Relaxed point defects in SeSr2LiAs (P63/mmc)

Each is one defect in a periodic cell, named by the atoms that it adds and removes. Nearby atoms may have rearranged, and its site needn't be the most stable one. Unless it was free, the lattice is the bulk crystal's, which may come from another functional.

One Se vacancy (As14Li14Se13Sr28), relaxed in r2SCAN+rVV10:
69
Lattice="-8.8959 -7.7041 0 11.1199 -3.852 0 0 0 15.3285" pbc="T T T"
Se -4.452 -7.704 0
Se 0.002 -7.708 0
Se 4.446 -7.708 0
Se 6.676 -3.852 0
Se -2.222 -3.848 0
Se 2.222 -3.848 0
Sr -2.225 -8.988 1.775
Sr 2.224 -8.999 1.768
Sr -4.447 -5.135 1.775
Sr 0 -5.137 1.775
Sr 4.448 -5.136 1.773
Sr 8.906 -5.13 1.768
Sr 2.214 -1.279 1.768
As -0.002 -10.271 3.828
Li -4.448 -7.705 3.83
Li 0.001 -7.704 3.83
Li 4.449 -7.703 3.83
As -6.671 -6.419 3.828
As -2.224 -6.42 3.831
As 2.225 -6.425 3.824
As 6.676 -6.417 3.824
Li -2.224 -3.851 3.83
Li 2.224 -3.854 3.83
Li 6.671 -3.852 3.83
As 0 -2.57 3.828
As 4.443 -2.566 3.824
Li 0 0 3.796
Sr -2.225 -8.987 5.891
Sr 2.224 -8.993 5.886
Sr -4.447 -5.136 5.891
Sr 0 -5.137 5.891
Sr 4.448 -5.136 5.889
Sr 8.9 -5.133 5.886
Sr 2.219 -1.282 5.886
Se -4.449 -7.704 7.665
Se 0 -7.705 7.665
Se 4.447 -7.705 7.663
Se -2.223 -3.852 7.665
Se 2.224 -3.851 7.663
Se 6.673 -3.852 7.663
Se 0 0 7.664
Sr 0.005 -10.275 9.443
Sr -6.676 -6.423 9.443
Sr -2.224 -6.42 9.44
Sr 2.224 -6.419 9.438
Sr 6.671 -6.421 9.438
Sr 0 -2.563 9.443
Sr 4.449 -2.569 9.438
As -2.219 -8.99 11.504
As 2.224 -8.986 11.5
Li -4.447 -7.705 11.499
Li 0 -7.703 11.499
Li 4.448 -7.705 11.498
As -4.452 -5.139 11.504
As -0.001 -5.131 11.504
As 4.448 -5.136 11.497
As 8.895 -5.137 11.5
Li -2.225 -3.853 11.499
Li 2.223 -3.852 11.498
Li 6.672 -3.852 11.498
As 2.226 -1.285 11.5
Li 0 0 11.533
Sr 0.01 -10.278 13.56
Sr -6.682 -6.426 13.56
Sr -2.224 -6.42 13.556
Sr 2.224 -6.419 13.554
Sr 6.671 -6.421 13.554
Sr 0 -2.557 13.56
Sr 4.449 -2.568 13.554
